Relaxed structures: Fm-3m NaCl(100) on I-4 ZnAl2Te4(001)

9 cells of NaCl(100) on 4 of ZnAl2Te4(001), with [01-1] along [010]; the film is strained by +2.0% and +2.0% in the plane and −0.6% along its normal. The learned potential PET-MAD placed the film on the substrate, for up to three pairs of terminations. DFT then relaxed up to 6 Å on each side of the interface, with the rest of the substrate held and the rest of the film rigid, and the same atoms of each slab alone.

The interface (32 Al, 63 Cl, 63 Na, 64 Te and 16 Zn atoms), relaxed in r2SCAN+rVV10:
238
Lattice="0 12.012 0 -12.012 0 0 0 0 56" pbc="T T F"
Te -10.575 1.532 7.562
Te -7.441 4.463 7.561
Te -10.575 7.538 7.562
Te -7.441 10.469 7.561
Te -4.665 1.63 7.726
Te -1.356 4.383 7.719
Te -4.665 7.636 7.726
Te -1.356 10.389 7.719
Al -3.009 0.003 8.768
Al -3.009 6.009 8.768
Zn -9.013 3.003 9.041
Zn -9.013 9.009 9.041
Al -11.75 0.001 9.172
Al -11.75 6.007 9.172
Al -6.274 6.001 9.174
Al -6.274 12.007 9.174
Zn -3.006 3.006 9.306
Zn -3.006 9.012 9.306
Te -1.563 1.28 10.805
Te -7.636 1.472 10.843
Te -10.383 4.535 10.842
Te -4.441 4.733 10.807
Te -1.563 7.285 10.805
Te -7.636 7.478 10.843
Te -10.383 10.541 10.842
Te -4.441 10.739 10.807
Al -6.006 3.003 12.18
Al 0 3.003 12.18
Al -6.006 9.009 12.18
Al 0 9.009 12.18
Te -10.422 1.434 13.569
Te -4.416 1.434 13.569
Te -7.596 4.572 13.569
Te -1.59 4.572 13.569
Te -10.422 7.44 13.569
Te -4.416 7.44 13.569
Te -7.596 10.578 13.569
Te -1.59 10.578 13.569
Zn -6.006 0 15.139
Zn 0 0 15.139
Al -9.009 3.003 15.139
Al -3.003 3.003 15.139
Zn -6.006 6.006 15.139
Zn 0 6.006 15.139
Al -9.009 9.009 15.139
Al -3.003 9.009 15.139
Te -7.44 1.59 16.709
Te -1.434 1.59 16.709
Te -10.578 4.416 16.709
Te -4.572 4.416 16.709
Te -7.44 7.596 16.709
Te -1.434 7.596 16.709
Te -10.578 10.422 16.709
Te -4.572 10.422 16.709
Al -9.009 0 18.098
Al -3.003 0 18.098
Al -9.009 6.006 18.098
Al -3.003 6.006 18.098
Te -10.599 1.569 19.487
Te -4.593 1.569 19.487
Te -7.419 4.437 19.487
Te -1.413 4.437 19.487
Te -10.599 7.575 19.487
Te -4.593 7.575 19.487
Te -7.419 10.443 19.487
Te -1.413 10.443 19.487
Al -6.006 0 21.057
Al 0 0 21.057
Zn -9.009 3.003 21.057
Zn -3.003 3.003 21.057
Al -6.006 6.006 21.057
Al 0 6.006 21.057
Zn -9.009 9.009 21.057
Zn -3.003 9.009 21.057
Te -7.575 1.413 22.627
Te -1.569 1.413 22.627
Te -10.443 4.593 22.627
Te -4.437 4.593 22.627
Te -7.575 7.419 22.627
Te -1.569 7.419 22.627
Te -10.443 10.599 22.627
Te -4.437 10.599 22.627
Al -6.006 3.003 24.016
Al 0 3.003 24.016
Al -6.006 9.009 24.016
Al 0 9.009 24.016
Te -4.373 7.452 25.34
Te -10.417 1.427 25.439
Te -4.361 1.468 25.377
Te -7.617 4.623 25.359
Te -1.627 4.557 25.355
Te -10.399 7.385 25.354
Te -1.641 10.548 25.373
Te -7.601 10.584 25.436
Zn -0.243 0.134 26.909
Al -9.056 3.106 26.925
Zn -5.798 5.864 26.87
Zn -0.192 6.146 26.88
Al -8.96 8.902 26.92
Zn -5.763 11.877 26.902
Al -2.961 3.019 27.072
Al -3.039 8.987 27.055
Te -7.307 1.718 28.456
Te -10.721 4.481 28.516
Te -7.274 7.54 28.5
Te -10.707 10.278 28.458
Te -1.498 1.551 28.627
Te -4.548 4.409 28.556
Te -1.462 7.604 28.551
Te -4.477 10.475 28.611
Al -8.989 11.987 29.17
Al -8.977 5.994 29.678
Na -2.953 5.951 30.939
Cl -8.333 4.454 31.218
Na -6.431 9.892 31.236
Cl -9.595 7.501 31.263
Na -11.483 1.99 31.365
Cl -8.957 11.962 31.412
Na -2.949 1.834 31.638
Na -2.97 10.035 31.634
Na -6.626 2.093 31.689
Na -11.312 9.787 31.685
Cl -4.982 0.012 31.933
Cl -1.142 3.942 31.867
Cl -4.777 7.953 31.851
Cl -0.947 11.861 31.914
Na -6.292 5.91 32.01
Na -11.603 5.961 32.014
Cl -4.716 3.867 32.098
Cl -1.193 7.991 32.103
Cl -10.89 1.963 34.383
Cl -7.028 9.916 34.417
Cl -7.04 1.964 34.504
Cl -10.886 9.92 34.501
Cl -2.924 1.874 34.648
Na -1.056 3.915 34.597
Na -8.956 3.954 34.643
Cl -10.925 5.914 34.6
Cl -6.993 5.962 34.594
Na -8.959 7.931 34.636
Na -4.863 7.975 34.591
Cl -2.98 10.001 34.646
Na -8.955 11.941 34.613
Na -4.962 11.945 34.608
Na -0.951 11.936 34.601
Na -4.842 3.91 34.701
Cl -2.96 5.941 34.707
Na -1.066 7.963 34.703
Na -10.963 1.935 37.372
Na -6.959 1.935 37.372
Na -2.955 1.935 37.372
Cl -8.961 3.937 37.372
Cl -4.957 3.937 37.372
Cl -0.953 3.937 37.372
Na -10.963 5.939 37.372
Na -6.959 5.939 37.372
Na -2.955 5.939 37.372
Cl -8.961 7.941 37.372
Cl -4.957 7.941 37.372
Cl -0.953 7.941 37.372
Na -10.963 9.943 37.372
Na -6.959 9.943 37.372
Na -2.955 9.943 37.372
Cl -8.961 11.944 37.372
Cl -4.957 11.944 37.372
Cl -0.953 11.944 37.372
Cl -10.963 1.935 40.132
Cl -6.959 1.935 40.132
Cl -2.955 1.935 40.132
Na -8.961 3.937 40.132
Na -4.957 3.937 40.132
Na -0.953 3.937 40.132
Cl -10.963 5.939 40.132
Cl -6.959 5.939 40.132
Cl -2.955 5.939 40.132
Na -8.961 7.941 40.132
Na -4.957 7.941 40.132
Na -0.953 7.941 40.132
Cl -10.963 9.943 40.132
Cl -6.959 9.943 40.132
Cl -2.955 9.943 40.132
Na -8.961 11.944 40.132
Na -4.957 11.944 40.132
Na -0.953 11.944 40.132
Na -10.963 1.935 42.891
Na -6.959 1.935 42.891
Na -2.955 1.935 42.891
Cl -8.961 3.937 42.891
Cl -4.957 3.937 42.891
Cl -0.953 3.937 42.891
Na -10.963 5.939 42.891
Na -6.959 5.939 42.891
Na -2.955 5.939 42.891
Cl -8.961 7.941 42.891
Cl -4.957 7.941 42.891
Cl -0.953 7.941 42.891
Na -10.963 9.943 42.891
Na -6.959 9.943 42.891
Na -2.955 9.943 42.891
Cl -8.961 11.944 42.891
Cl -4.957 11.944 42.891
Cl -0.953 11.944 42.891
Cl -10.962 1.933 45.64
Cl -6.958 1.933 45.64
Cl -2.954 1.933 45.64
Cl -10.962 5.937 45.64
Cl -6.958 5.937 45.64
Cl -2.954 5.937 45.64
Cl -10.962 9.941 45.64
Cl -6.958 9.941 45.64
Cl -2.954 9.941 45.64
Na -8.949 3.942 45.671
Na -4.945 3.942 45.671
Na -0.941 3.942 45.671
Na -8.949 7.946 45.671
Na -4.945 7.946 45.671
Na -0.941 7.946 45.671
Na -8.949 11.95 45.671
Na -4.945 11.95 45.671
Na -0.941 11.95 45.671
Na -10.959 1.933 48.36
Na -6.955 1.933 48.36
Na -2.951 1.933 48.36
Na -10.959 5.937 48.36
Na -6.955 5.937 48.36
Na -2.951 5.937 48.36
Na -10.959 9.941 48.36
Na -6.955 9.941 48.36
Na -2.951 9.941 48.36
Cl -8.959 3.933 48.462
Cl -4.955 3.933 48.462
Cl -0.951 3.933 48.462
Cl -8.959 7.937 48.462
Cl -4.955 7.937 48.462
Cl -0.951 7.937 48.462
Cl -8.959 11.941 48.462
Cl -4.955 11.941 48.462
Cl -0.951 11.941 48.462

The strained slab of Fm-3m NaCl(100) alone (63 Cl and 63 Na atoms), relaxed in r2SCAN+rVV10:
126
Lattice="0 12.012 0 -12.012 0 0 0 0 30.24" pbc="T T F"
Cl -8.945 3.925 6.794
Cl -4.944 3.925 6.79
Cl -0.937 3.938 6.793
Cl -8.951 7.925 6.798
Cl -4.946 7.927 6.795
Cl -0.942 7.934 6.794
Cl -8.948 11.938 6.793
Cl -4.945 11.932 6.791
Cl -0.941 11.941 6.791
Na -10.948 1.926 6.895
Na -6.94 1.925 6.898
Na -2.941 1.928 6.893
Na -10.954 5.921 6.897
Na -6.946 5.926 6.892
Na -2.941 5.931 6.895
Na -10.949 9.934 6.897
Na -6.948 9.933 6.894
Na -2.941 9.932 6.895
Cl -10.951 1.929 9.611
Cl -6.946 1.928 9.612
Cl -2.942 1.928 9.61
Na -8.95 3.929 9.578
Na -4.946 3.932 9.577
Na -0.942 3.933 9.579
Cl -10.953 5.931 9.613
Cl -6.949 5.933 9.611
Cl -2.945 5.929 9.611
Na -8.95 7.931 9.574
Na -4.948 7.935 9.578
Na -0.941 7.932 9.577
Cl -10.953 9.936 9.612
Cl -6.949 9.936 9.608
Cl -2.944 9.935 9.611
Na -8.947 11.937 9.577
Na -4.944 11.938 9.574
Na -0.939 11.938 9.576
Na -10.953 1.931 12.36
Na -6.949 1.931 12.36
Na -2.945 1.931 12.36
Cl -8.951 3.933 12.36
Cl -4.947 3.933 12.36
Cl -0.943 3.933 12.36
Na -10.953 5.934 12.36
Na -6.949 5.934 12.36
Na -2.945 5.934 12.36
Cl -8.951 7.936 12.36
Cl -4.947 7.936 12.36
Cl -0.943 7.936 12.36
Na -10.953 9.938 12.36
Na -6.949 9.938 12.36
Na -2.945 9.938 12.36
Cl -8.951 11.941 12.36
Cl -4.947 11.941 12.36
Cl -0.943 11.941 12.36
Cl -10.953 1.931 15.12
Cl -6.949 1.931 15.12
Cl -2.945 1.931 15.12
Na -8.951 3.933 15.12
Na -4.947 3.933 15.12
Na -0.943 3.933 15.12
Cl -10.953 5.934 15.12
Cl -6.949 5.934 15.12
Cl -2.945 5.934 15.12
Na -8.951 7.936 15.12
Na -4.947 7.936 15.12
Na -0.943 7.936 15.12
Cl -10.953 9.938 15.12
Cl -6.949 9.938 15.12
Cl -2.945 9.938 15.12
Na -8.951 11.941 15.12
Na -4.947 11.941 15.12
Na -0.943 11.941 15.12
Na -10.953 1.931 17.879
Na -6.949 1.931 17.879
Na -2.945 1.931 17.879
Cl -8.951 3.933 17.879
Cl -4.947 3.933 17.879
Cl -0.943 3.933 17.879
Na -10.953 5.934 17.879
Na -6.949 5.934 17.879
Na -2.945 5.934 17.879
Cl -8.951 7.936 17.879
Cl -4.947 7.936 17.879
Cl -0.943 7.936 17.879
Na -10.953 9.938 17.879
Na -6.949 9.938 17.879
Na -2.945 9.938 17.879
Cl -8.951 11.941 17.879
Cl -4.947 11.941 17.879
Cl -0.943 11.941 17.879
Cl -10.952 1.929 20.628
Cl -6.948 1.929 20.628
Cl -2.944 1.929 20.628
Cl -10.952 5.933 20.628
Cl -6.948 5.933 20.628
Cl -2.944 5.933 20.628
Cl -10.952 9.937 20.628
Cl -6.948 9.937 20.628
Cl -2.944 9.937 20.628
Na -8.939 3.938 20.659
Na -4.935 3.938 20.659
Na -0.931 3.938 20.659
Na -8.939 7.942 20.659
Na -4.935 7.942 20.659
Na -0.931 7.942 20.659
Na -8.939 11.945 20.659
Na -4.935 11.945 20.659
Na -0.931 11.945 20.659
Na -10.949 1.929 23.348
Na -6.945 1.929 23.348
Na -2.941 1.929 23.348
Na -10.949 5.933 23.348
Na -6.945 5.933 23.348
Na -2.941 5.933 23.348
Na -10.949 9.937 23.348
Na -6.945 9.937 23.348
Na -2.941 9.937 23.348
Cl -8.948 3.929 23.45
Cl -4.944 3.929 23.45
Cl -0.941 3.929 23.45
Cl -8.948 7.933 23.45
Cl -4.944 7.933 23.45
Cl -0.941 7.933 23.45
Cl -8.948 11.937 23.45
Cl -4.944 11.937 23.45
Cl -0.941 11.937 23.45
